Relaxed structures: monolayer ZrSe3 on Sc(10-10)

The learned potential PET-MAD placed the sheet on the contact. DFT then relaxed the sheet and the contact's outer planes.

The sheet on a slab of the contact (Sc36Se30Zr10), relaxed in r2SCAN+rVV10:
76
Lattice="3.7611 5.4483 0 -11.2832 10.8965 0 0 0 29.32" pbc="T T F"
Sc -1.254 2.724 7.003
Sc -5.642 5.448 7.003
Sc 0.627 5.448 7.003
Sc -3.761 8.172 7.003
Sc -8.149 10.896 7.003
Sc -6.268 13.621 7.003
Sc 0 0 8.075
Sc 1.88 2.724 8.075
Sc -2.507 5.448 8.075
Sc -6.895 8.172 8.075
Sc -0.627 8.172 8.075
Sc -5.015 10.896 8.075
Sc -0.313 4.086 9.735
Sc -4.701 6.81 9.735
Sc 1.567 6.81 9.735
Sc -9.089 9.534 9.735
Sc -2.821 9.534 9.735
Sc -7.209 12.259 9.735
Sc 0.94 1.362 10.906
Sc -3.448 4.086 10.906
Sc 2.821 4.086 10.906
Sc -1.567 6.81 10.906
Sc -5.955 9.535 10.906
Sc -4.074 12.259 10.906
Sc 0.704 5.653 12.341
Sc -2.017 10.906 12.384
Sc -3.874 8.08 12.642
Sc -6.25 13.518 12.627
Sc -8.155 10.808 12.659
Sc -1.16 2.908 13.047
Sc -0.75 8.455 13.85
Sc -7.514 16.169 13.786
Sc -9.383 13.618 13.912
Sc -2.412 5.625 14.039
Sc -4.954 10.859 14.014
Sc -6.824 8.077 14.153
Se 0.205 5.016 14.627
Se -5.022 5.835 14.73
Se -7.202 12.113 14.741
Se -9.134 9.508 14.751
Se 0.03 1.699 15.424
Se -2.504 3.442 15.428
Se -4.905 8.937 15.9
Se -1.735 7.367 16.062
Se -8.517 14.875 16.088
Se -4.285 12.308 16.185
Zr -6.51 13.562 17.208
Zr 0.925 2.815 17.619
Zr 0.355 8.117 17.755
Zr -6.626 8.226 17.852
Zr -3.212 8.333 17.953
Se -10.364 10.959 18.305
Se 0.632 5.48 18.353
Se -6.723 10.915 18.375
Se -3.184 5.397 18.582
Se -2.866 10.88 18.652
Se -1.19 2.712 19.27
Se -8.378 13.617 19.278
Se -4.932 13.69 19.452
Se -1.288 8.125 19.779
Se -4.955 8.089 19.858
Zr 2.681 5.466 20.361
Zr -8.651 10.982 20.462
Zr -1.141 5.348 20.562
Zr -4.906 10.913 20.561
Zr -4.855 5.316 20.814
Se 0.842 4.004 21.843
Se 0.756 1.435 21.866
Se 0.831 6.697 21.935
Se -6.783 15.088 21.882
Se -6.781 12.253 22.036
Se -6.83 9.771 22.076
Se -2.911 3.951 22.16
Se -2.932 6.522 22.244
Se -6.827 6.622 22.237
Se -3.123 9.673 22.296
